Relaxed structures from a DFT study of SiIN(C(CH3)(NCH(CH3)2))(CH(CH3)2) adsorbed on Si-terminated CoSi2(111)

They can include metastable forms and reference structures, such as a clean host or a free molecule. Learned potentials proposed many of the starting structures, and made any amorphous part.

A slab (C8Co48H17IN2Si97), relaxed in rev-vdW-DF2 with the first 72 atoms held:
173
Lattice="13.1029 0 0 -6.5515 11.3475 0 0 0 30" pbc="T T F"
Si 4.368 0 6
Si 10.919 0 6
Si 1.092 1.891 6
Si 7.643 1.891 6
Si -2.184 3.783 6
Si 4.368 3.783 6
Si 1.092 5.674 6
Si 7.643 5.674 6
Si -2.184 7.565 6
Si 4.368 7.565 6
Si -5.46 9.456 6
Si 1.092 9.456 6
Co 2.184 0 6.772
Co 8.735 0 6.772
Co -1.092 1.891 6.772
Co 5.46 1.891 6.772
Co 2.184 3.783 6.772
Co 8.735 3.783 6.772
Co -1.092 5.674 6.772
Co 5.459 5.674 6.772
Co -4.368 7.565 6.772
Co 2.184 7.565 6.772
Co -1.092 9.456 6.772
Co 5.459 9.456 6.772
Si 0 0 7.544
Si 6.551 0 7.544
Si 3.276 1.891 7.544
Si 9.827 1.891 7.544
Si 0 3.783 7.544
Si 6.551 3.783 7.544
Si -3.276 5.674 7.544
Si 3.276 5.674 7.544
Si 0 7.565 7.544
Si 6.551 7.565 7.544
Si -3.276 9.456 7.544
Si 3.276 9.456 7.544
Si 2.184 0 9.088
Si 8.735 0 9.088
Si -1.092 1.891 9.088
Si 5.46 1.891 9.088
Si 2.184 3.783 9.088
Si 8.735 3.783 9.088
Si -1.092 5.674 9.088
Si 5.459 5.674 9.088
Si -4.368 7.565 9.088
Si 2.184 7.565 9.088
Si -1.092 9.456 9.088
Si 5.459 9.456 9.088
Co 0 0 9.861
Co 6.551 0 9.861
Co 3.276 1.891 9.861
Co 9.827 1.891 9.861
Co 0 3.783 9.861
Co 6.551 3.783 9.861
Co -3.276 5.674 9.861
Co 3.276 5.674 9.861
Co 0 7.565 9.861
Co 6.551 7.565 9.861
Co -3.276 9.456 9.861
Co 3.276 9.456 9.861
Si 4.368 0 10.633
Si 10.919 0 10.633
Si 1.092 1.891 10.633
Si 7.643 1.891 10.633
Si -2.184 3.783 10.633
Si 4.368 3.783 10.633
Si 1.092 5.674 10.633
Si 7.643 5.674 10.633
Si -2.184 7.565 10.633
Si 4.368 7.565 10.633
Si -5.46 9.456 10.633
Si 1.092 9.456 10.633
Si 3.275 1.895 12.182
Si 9.829 1.885 12.187
Si -0.009 3.785 12.183
Si 6.552 3.787 12.185
Si 3.265 5.67 12.185
Si 9.822 5.677 12.183
Si -0.017 7.562 12.188
Si 6.558 7.561 12.188
Si 3.278 9.449 12.182
Si -3.275 9.453 12.17
Si -6.537 11.328 12.191
Si 0 11.346 12.181
Co 4.367 0.004 12.937
Co 1.088 1.897 12.925
Co 7.642 1.888 12.937
Co 4.365 3.785 12.942
Co 10.913 3.787 12.943
Co 1.076 5.672 12.938
Co 4.369 7.559 12.931
Co 1.094 9.45 12.927
Co 4.377 11.336 12.93
Co 7.644 5.675 12.953
Co -2.2 7.566 12.955
Co -5.44 9.434 12.97
Si 2.183 0.004 13.697
Si 5.463 1.903 13.715
Si 12.012 1.885 13.702
Si 2.178 3.785 13.719
Si 8.736 3.783 13.715
Si -1.108 5.677 13.733
Si 5.46 5.675 13.722
Si 2.177 7.558 13.71
Si 5.469 9.444 13.712
Si -1.093 9.458 13.691
Si 2.188 11.341 13.705
Si 8.74 7.545 13.781
Si 4.382 0.04 15.232
Si 1.095 1.905 15.238
Si 7.643 1.881 15.247
Si 4.347 7.558 15.238
Si 1.096 9.453 15.238
Si 4.38 11.323 15.239
Si 4.353 3.785 15.256
Si 10.917 3.78 15.265
Si 7.648 5.648 15.275
Si 1.072 5.67 15.25
Si -2.206 7.57 15.275
Si -5.416 9.409 15.293
Co 2.179 0.014 15.982
Co -1.081 1.879 15.997
Co 5.462 1.897 16.028
Co 2.169 3.798 16.029
Co 8.739 3.771 16.017
Co -1.133 5.673 16.043
Co 5.447 5.67 16.025
Co 2.172 7.558 16.015
Co 5.479 9.437 16.01
Co -1.094 9.47 15.973
Co 2.191 11.328 16.006
Co 8.754 7.445 16.193
Si 9.844 1.853 16.624
Si -0.012 7.557 16.638
Si 6.564 0 16.676
Si 3.265 1.902 16.687
Si -0.014 3.777 16.704
Si 6.545 3.784 16.683
Si 3.269 5.682 16.721
Si 6.507 7.541 16.682
Si 3.286 9.44 16.7
Si -3.236 9.577 16.709
Si 6.55 11.343 16.667
Si 9.841 5.563 16.998
Si -3.904 8.018 18.276
H 8.957 3.557 18.47
N 9.921 5.288 18.904
H -1.713 10.232 19.008
H 0.092 8.583 19.182
H 11.315 2.998 19.341
C 9.366 3.991 19.399
N -2.551 7.469 19.381
C -2.605 6.162 19.735
H 9.95 1.955 19.76
H 7.41 4.842 19.806
C 10.376 2.959 19.913
I 7.387 8.408 20.006
C -2.097 9.905 19.985
H -3.167 10.14 20.048
C -0.28 8.203 20.145
H 0.003 7.145 20.22
C 8.155 4.204 20.305
C -1.789 8.434 20.253
H 7.687 3.229 20.509
H -1.135 5.061 20.822
H -1.581 10.492 20.761
H 0.235 8.755 20.946
H 10.604 3.056 20.983
C -2.019 5.682 21.034
H 8.401 4.668 21.273
H -2.124 8.242 21.286
H -2.74 5.052 21.563
H -1.721 6.492 21.7

A slab (C8Co48H17IN2Si97), relaxed in rev-vdW-DF2 with the first 72 atoms held:
173
Lattice="13.1029 0 0 -6.5515 11.3475 0 0 0 30" pbc="T T F"
Si 4.368 0 6
Si 10.919 0 6
Si 1.092 1.891 6
Si 7.643 1.891 6
Si -2.184 3.783 6
Si 4.368 3.783 6
Si 1.092 5.674 6
Si 7.643 5.674 6
Si -2.184 7.565 6
Si 4.368 7.565 6
Si -5.46 9.456 6
Si 1.092 9.456 6
Co 2.184 0 6.772
Co 8.735 0 6.772
Co -1.092 1.891 6.772
Co 5.46 1.891 6.772
Co 2.184 3.783 6.772
Co 8.735 3.783 6.772
Co -1.092 5.674 6.772
Co 5.459 5.674 6.772
Co -4.368 7.565 6.772
Co 2.184 7.565 6.772
Co -1.092 9.456 6.772
Co 5.459 9.456 6.772
Si 0 0 7.544
Si 6.551 0 7.544
Si 3.276 1.891 7.544
Si 9.827 1.891 7.544
Si 0 3.783 7.544
Si 6.551 3.783 7.544
Si -3.276 5.674 7.544
Si 3.276 5.674 7.544
Si 0 7.565 7.544
Si 6.551 7.565 7.544
Si -3.276 9.456 7.544
Si 3.276 9.456 7.544
Si 2.184 0 9.088
Si 8.735 0 9.088
Si -1.092 1.891 9.088
Si 5.46 1.891 9.088
Si 2.184 3.783 9.088
Si 8.735 3.783 9.088
Si -1.092 5.674 9.088
Si 5.459 5.674 9.088
Si -4.368 7.565 9.088
Si 2.184 7.565 9.088
Si -1.092 9.456 9.088
Si 5.459 9.456 9.088
Co 0 0 9.861
Co 6.551 0 9.861
Co 3.276 1.891 9.861
Co 9.827 1.891 9.861
Co 0 3.783 9.861
Co 6.551 3.783 9.861
Co -3.276 5.674 9.861
Co 3.276 5.674 9.861
Co 0 7.565 9.861
Co 6.551 7.565 9.861
Co -3.276 9.456 9.861
Co 3.276 9.456 9.861
Si 4.368 0 10.633
Si 10.919 0 10.633
Si 1.092 1.891 10.633
Si 7.643 1.891 10.633
Si -2.184 3.783 10.633
Si 4.368 3.783 10.633
Si 1.092 5.674 10.633
Si 7.643 5.674 10.633
Si -2.184 7.565 10.633
Si 4.368 7.565 10.633
Si -5.46 9.456 10.633
Si 1.092 9.456 10.633
Si 0.006 0.006 12.184
Si 3.275 1.896 12.183
Si 9.83 1.888 12.181
Si 0.008 3.794 12.188
Si 6.553 3.778 12.186
Si -3.275 5.673 12.182
Si 3.272 5.676 12.183
Si 0.003 7.561 12.171
Si 6.546 7.564 12.186
Si 3.273 9.448 12.187
Si -3.278 9.456 12.184
Si 0.008 11.326 12.191
Co 4.364 0.003 12.927
Co 1.099 1.902 12.938
Co 7.646 1.879 12.931
Co -2.182 3.78 12.929
Co 4.364 3.785 12.94
Co 7.647 5.673 12.936
Co -2.184 7.565 12.939
Co 4.363 7.564 12.948
Co -5.461 9.457 12.94
Co 4.368 11.345 12.929
Co 1.095 5.684 12.958
Co 1.1 9.43 12.971
Si 2.184 0.004 13.719
Si -1.085 1.894 13.708
Si 5.463 1.886 13.705
Si 2.187 3.794 13.734
Si 8.737 3.776 13.709
Si -1.093 5.674 13.702
Si 5.456 5.67 13.711
Si 8.724 7.567 13.714
Si -1.095 9.457 13.702
Si 5.456 9.456 13.718
Si 2.187 11.334 13.714
Si 2.196 7.55 13.777
Si 4.356 0.004 15.24
Si 10.936 0.015 15.235
Si 7.661 1.87 15.24
Si -2.183 3.781 15.239
Si 7.658 5.668 15.248
Si -2.223 7.573 15.233
Si 1.109 1.91 15.251
Si 4.376 3.783 15.262
Si 1.098 5.698 15.278
Si 4.392 7.547 15.269
Si 1.111 9.39 15.298
Si -5.452 9.472 15.255
Co 2.177 0.021 16.028
Co -1.082 1.895 16.008
Co 5.465 1.875 16
Co 2.208 3.819 16.045
Co 8.748 3.766 16.013
Co -1.105 5.684 15.991
Co 5.471 5.663 16.011
Co 8.729 7.565 16.027
Co -1.101 9.467 15.989
Co 5.469 9.463 16.02
Co 2.191 11.32 16.011
Co 2.282 7.489 16.18
Si 6.574 3.749 16.631
Si 0.011 3.783 16.627
Si -0.006 0.008 16.718
Si 6.56 0 16.672
Si 3.287 1.903 16.706
Si 9.837 1.872 16.703
Si 9.82 5.666 16.692
Si -0.139 7.595 16.744
Si 6.55 7.568 16.68
Si -3.282 9.471 16.684
Si 3.32 9.481 16.68
Si 3.385 5.599 17.006
Si 1.588 7.362 18.259
H 5.582 5.338 18.516
N 3.595 5.394 18.932
H -0.624 5.729 18.919
N 1.379 5.873 19.285
H 4.85 3.05 19.393
H 0.39 3.394 19.404
C 4.987 5.229 19.439
C 2.531 5.326 19.733
C 0.013 5.518 19.793
H 5.264 7.351 19.807
H 6.421 3.693 19.898
H -1.239 3.783 19.979
C 5.333 3.84 19.987
I 2.199 9.094 19.995
C -0.174 4.029 20.104
C 5.412 6.395 20.331
H 6.484 6.295 20.559
H -0.468 7.481 20.621
C -0.474 6.424 20.924
H 2.594 3.594 21.005
H 5.069 3.702 21.044
H 0.108 3.76 21.13
C 2.594 4.691 21.091
H -1.509 6.149 21.175
H 4.866 6.446 21.285
H 3.516 4.981 21.603
H 1.749 5.003 21.708
H 0.135 6.33 21.836

A slab (C8Co48H17IN2Si97), relaxed in rev-vdW-DF2 with the first 72 atoms held:
173
Lattice="13.1029 0 0 -6.5515 11.3475 0 0 0 30" pbc="T T F"
Si 4.368 0 6
Si 10.919 0 6
Si 1.092 1.891 6
Si 7.643 1.891 6
Si -2.184 3.783 6
Si 4.368 3.783 6
Si 1.092 5.674 6
Si 7.643 5.674 6
Si -2.184 7.565 6
Si 4.368 7.565 6
Si -5.46 9.456 6
Si 1.092 9.456 6
Co 2.184 0 6.772
Co 8.735 0 6.772
Co -1.092 1.891 6.772
Co 5.46 1.891 6.772
Co 2.184 3.783 6.772
Co 8.735 3.783 6.772
Co -1.092 5.674 6.772
Co 5.459 5.674 6.772
Co -4.368 7.565 6.772
Co 2.184 7.565 6.772
Co -1.092 9.456 6.772
Co 5.459 9.456 6.772
Si 0 0 7.544
Si 6.551 0 7.544
Si 3.276 1.891 7.544
Si 9.827 1.891 7.544
Si 0 3.783 7.544
Si 6.551 3.783 7.544
Si -3.276 5.674 7.544
Si 3.276 5.674 7.544
Si 0 7.565 7.544
Si 6.551 7.565 7.544
Si -3.276 9.456 7.544
Si 3.276 9.456 7.544
Si 2.184 0 9.088
Si 8.735 0 9.088
Si -1.092 1.891 9.088
Si 5.46 1.891 9.088
Si 2.184 3.783 9.088
Si 8.735 3.783 9.088
Si -1.092 5.674 9.088
Si 5.459 5.674 9.088
Si -4.368 7.565 9.088
Si 2.184 7.565 9.088
Si -1.092 9.456 9.088
Si 5.459 9.456 9.088
Co 0 0 9.861
Co 6.551 0 9.861
Co 3.276 1.891 9.861
Co 9.827 1.891 9.861
Co 0 3.783 9.861
Co 6.551 3.783 9.861
Co -3.276 5.674 9.861
Co 3.276 5.674 9.861
Co 0 7.565 9.861
Co 6.551 7.565 9.861
Co -3.276 9.456 9.861
Co 3.276 9.456 9.861
Si 4.368 0 10.633
Si 10.919 0 10.633
Si 1.092 1.891 10.633
Si 7.643 1.891 10.633
Si -2.184 3.783 10.633
Si 4.368 3.783 10.633
Si 1.092 5.674 10.633
Si 7.643 5.674 10.633
Si -2.184 7.565 10.633
Si 4.368 7.565 10.633
Si -5.46 9.456 10.633
Si 1.092 9.456 10.633
Si -0.001 0.002 12.182
Si 6.55 0 12.17
Si 3.281 1.89 12.186
Si 9.81 1.891 12.188
Si -0.008 3.782 12.184
Si 6.546 3.772 12.182
Si 3.278 5.665 12.186
Si 9.82 5.67 12.182
Si 0 7.56 12.183
Si 6.552 7.566 12.185
Si -3.262 9.474 12.19
Si 3.274 9.456 12.182
Co 10.919 0.002 12.93
Co 1.091 1.891 12.93
Co 10.907 3.782 12.935
Co 1.091 5.669 12.94
Co 7.637 5.665 12.94
Co -2.186 7.56 12.926
Co 4.365 7.565 12.935
Co -5.452 9.463 12.931
Co 1.09 9.453 12.937
Co 4.387 0.02 12.974
Co 7.627 1.885 12.961
Co 4.369 3.775 12.951
Si 2.193 0.008 13.714
Si 12.005 1.894 13.709
Si 2.183 3.777 13.72
Si 8.723 3.777 13.725
Si -1.097 5.67 13.717
Si 5.461 5.669 13.714
Si -4.366 7.568 13.702
Si 2.187 7.552 13.713
Si -1.093 9.451 13.704
Si 5.462 9.459 13.708
Si 2.182 11.343 13.699
Si 5.466 1.908 13.786
Si 10.922 0.002 15.242
Si 1.071 1.897 15.235
Si 10.905 3.786 15.245
Si -2.18 7.556 15.238
Si 4.366 7.576 15.245
Si 1.107 9.418 15.232
Si -5.45 9.479 15.24
Si 4.414 0.045 15.299
Si 7.618 1.881 15.286
Si 4.369 3.809 15.271
Si 1.077 5.67 15.254
Si 7.639 5.676 15.262
Co 2.202 0.015 16.01
Co 12.002 1.894 16.014
Co 2.171 3.784 16.023
Co 8.701 3.781 16.025
Co -1.106 5.658 16.026
Co 5.459 5.685 16.016
Co -4.36 7.574 15.995
Co 2.185 7.554 16.025
Co -1.094 9.444 15.992
Co 5.466 9.471 16.012
Co 2.182 11.328 15.985
Co 5.472 2.008 16.197
Si 9.821 1.908 16.635
Si 6.565 7.593 16.635
Si 0.012 0.012 16.702
Si 3.225 1.913 16.678
Si -0.007 3.774 16.719
Si 3.272 5.669 16.688
Si 9.815 5.678 16.696
Si -0.009 7.551 16.687
Si 3.285 9.445 16.676
Si -3.279 9.457 16.672
Si 0.054 11.213 16.754
Si 6.563 3.907 16.979
Si 5.867 1.454 18.276
H 5.654 5.856 18.604
H 9.522 0.39 18.881
N 6.736 4.153 18.855
H 8.073 6.542 19.183
N 7.236 1.961 19.387
C 6.208 5.42 19.453
C 7.397 3.269 19.628
H 0.785 11.306 19.792
C 9.34 0.628 19.938
C 7.227 6.48 19.883
H 6.727 7.462 19.87
I 4.079 0.908 19.972
H 4.393 4.437 20.145
C 7.85 0.85 20.194
H 9.965 1.491 20.207
H 8.954 4.561 20.27
C 5.175 5.106 20.534
H 3.123 11.116 20.538
C 8.334 3.76 20.692
H 4.696 6.042 20.861
H 7.612 6.323 20.9
H 8.988 2.969 21.056
H 5.622 4.632 21.422
H 7.783 4.171 21.55
C 7.505 0.913 21.689
H 6.466 1.231 21.845
H 1.062 11.25 22.11
H 8.17 1.576 22.258

A slab (C8Co48H17IN2Si97), relaxed in rev-vdW-DF2 with the first 72 atoms held:
173
Lattice="13.1029 0 0 -6.5515 11.3475 0 0 0 30" pbc="T T F"
Si 4.368 0 6
Si 10.919 0 6
Si 1.092 1.891 6
Si 7.643 1.891 6
Si -2.184 3.783 6
Si 4.368 3.783 6
Si 1.092 5.674 6
Si 7.643 5.674 6
Si -2.184 7.565 6
Si 4.368 7.565 6
Si -5.46 9.456 6
Si 1.092 9.456 6
Co 2.184 0 6.772
Co 8.735 0 6.772
Co -1.092 1.891 6.772
Co 5.46 1.891 6.772
Co 2.184 3.783 6.772
Co 8.735 3.783 6.772
Co -1.092 5.674 6.772
Co 5.459 5.674 6.772
Co -4.368 7.565 6.772
Co 2.184 7.565 6.772
Co -1.092 9.456 6.772
Co 5.459 9.456 6.772
Si 0 0 7.544
Si 6.551 0 7.544
Si 3.276 1.891 7.544
Si 9.827 1.891 7.544
Si 0 3.783 7.544
Si 6.551 3.783 7.544
Si -3.276 5.674 7.544
Si 3.276 5.674 7.544
Si 0 7.565 7.544
Si 6.551 7.565 7.544
Si -3.276 9.456 7.544
Si 3.276 9.456 7.544
Si 2.184 0 9.088
Si 8.735 0 9.088
Si -1.092 1.891 9.088
Si 5.46 1.891 9.088
Si 2.184 3.783 9.088
Si 8.735 3.783 9.088
Si -1.092 5.674 9.088
Si 5.459 5.674 9.088
Si -4.368 7.565 9.088
Si 2.184 7.565 9.088
Si -1.092 9.456 9.088
Si 5.459 9.456 9.088
Co 0 0 9.861
Co 6.551 0 9.861
Co 3.276 1.891 9.861
Co 9.827 1.891 9.861
Co 0 3.783 9.861
Co 6.551 3.783 9.861
Co -3.276 5.674 9.861
Co 3.276 5.674 9.861
Co 0 7.565 9.861
Co 6.551 7.565 9.861
Co -3.276 9.456 9.861
Co 3.276 9.456 9.861
Si 4.368 0 10.633
Si 10.919 0 10.633
Si 1.092 1.891 10.633
Si 7.643 1.891 10.633
Si -2.184 3.783 10.633
Si 4.368 3.783 10.633
Si 1.092 5.674 10.633
Si 7.643 5.674 10.633
Si -2.184 7.565 10.633
Si 4.368 7.565 10.633
Si -5.46 9.456 10.633
Si 1.092 9.456 10.633
Si 6.546 -0.001 12.186
Si 3.273 1.883 12.187
Si 9.825 1.891 12.184
Si 0.008 3.762 12.191
Si 6.557 3.788 12.184
Si -3.276 5.678 12.183
Si 3.278 5.671 12.181
Si 0.002 7.561 12.186
Si 6.56 7.577 12.187
Si -3.28 9.459 12.182
Si 3.277 9.456 12.182
Si -6.549 11.344 12.171
Co 4.364 -0.001 12.948
Co 10.919 0.001 12.938
Co 7.642 1.892 12.94
Co 4.368 3.78 12.929
Co 10.916 3.785 12.927
Co 1.095 5.662 12.93
Co 7.65 5.684 12.937
Co -2.187 7.568 12.94
Co 4.369 7.563 12.929
Co 1.095 9.456 12.936
Co 1.1 1.865 12.971
Co -5.456 9.467 12.958
Si 8.724 0.002 13.714
Si 5.456 1.891 13.718
Si 12.008 1.893 13.701
Si 2.187 3.769 13.714
Si 8.735 3.787 13.719
Si -1.088 5.668 13.704
Si 5.466 5.676 13.707
Si -4.364 7.577 13.733
Si 2.186 7.559 13.709
Si -1.096 9.453 13.711
Si 5.459 9.457 13.702
Si -4.356 11.333 13.777
Si 10.88 0.008 15.233
Si 4.385 3.797 15.235
Si 10.907 3.787 15.24
Si 1.109 5.653 15.24
Si 7.66 5.691 15.25
Si 4.368 7.564 15.239
Si 1.107 9.451 15.248
Si 1.111 1.827 15.298
Si 7.651 1.907 15.255
Si -2.176 7.566 15.261
Si -5.453 9.481 15.278
Si -2.159 11.33 15.27
Co 8.729 0.001 16.027
Co 5.469 1.898 16.021
Co 12.001 1.903 15.989
Co 2.191 3.756 16.011
Co 8.728 3.804 16.028
Co -1.087 5.658 16
Co 5.469 5.677 16.008
Co 2.197 7.549 16.013
Co -4.344 7.601 16.042
Co -1.08 9.446 16.011
Co 5.447 9.467 15.99
Co -4.27 11.272 16.18
Si 0.023 7.532 16.63
Si 6.562 7.566 16.626
Si 6.55 0.003 16.681
Si 12.964 0.031 16.743
Si 3.32 1.917 16.681
Si 9.821 1.906 16.684
Si 0.008 3.783 16.672
Si 6.546 3.791 16.718
Si -3.265 5.685 16.706
Si 3.286 5.655 16.703
Si 3.269 9.449 16.691
Si -3.167 9.381 17.002
Si -4.964 11.143 18.258
H -0.975 9.116 18.513
N -2.962 9.17 18.925
H 5.921 9.52 18.914
N -5.178 9.652 19.279
H -1.706 6.825 19.384
H 6.929 7.179 19.399
C -1.571 9.004 19.435
C -4.028 9.101 19.725
C 6.558 9.304 19.788
H -1.298 11.126 19.812
H -0.137 7.469 19.891
I 2.208 1.52 20
C -1.225 7.615 19.98
H 5.298 7.573 19.964
C 6.363 7.816 20.096
C -1.146 10.167 20.331
H -0.073 10.069 20.557
H 6.088 11.268 20.618
C 6.078 10.212 20.92
H -3.955 7.363 20.985
H -1.489 7.474 21.037
H 6.638 7.544 21.124
C -3.966 8.459 21.08
H 5.042 9.941 21.174
H -1.69 10.212 21.286
H -3.048 8.755 21.598
H -4.816 8.758 21.695
H 6.689 10.114 21.83
